Relaxed surfaces of KNiVO4 (R-3)

Miller indices refer to the conventional cell with roughly a = 5.0 Å, c = 28.9 Å. A slab's termination, or an adsorbate's site, needn't be the most stable one. Unless it was free, the lattice is the bulk crystal's, which may come from another functional.

A (0001) slab (4 K, 4 Ni, 16 O and 4 V atoms), relaxed in r2SCAN+U:
28
Lattice="5.029 0 0 -2.5145 4.3552 0 0 0 31.9697" pbc="T T F"
K 0 0 7.822
O 0 2.903 7.825
V 0 2.903 9.498
O -0.802 1.459 10.039
O 1.651 2.931 10.039
O -0.85 4.32 10.039
Ni 2.514 1.452 11.178
Ni 0 0 11.262
O 0.845 1.492 12.396
O -1.645 2.877 12.396
O 0.799 4.341 12.396
V 0 2.903 12.945
O 0 2.903 14.627
K 2.514 1.452 14.662
O 2.514 1.452 17.342
K 0 2.903 17.31
V 2.514 1.452 19.025
O 1.715 0.014 19.574
O 4.159 1.478 19.574
O 1.669 2.863 19.574
Ni 0 0 20.707
Ni 0 2.903 20.792
O 3.364 0.035 21.931
O 0.863 1.424 21.931
O 3.316 2.896 21.931
V 2.514 1.452 22.472
K 0 0 24.145
O 2.514 1.452 24.146
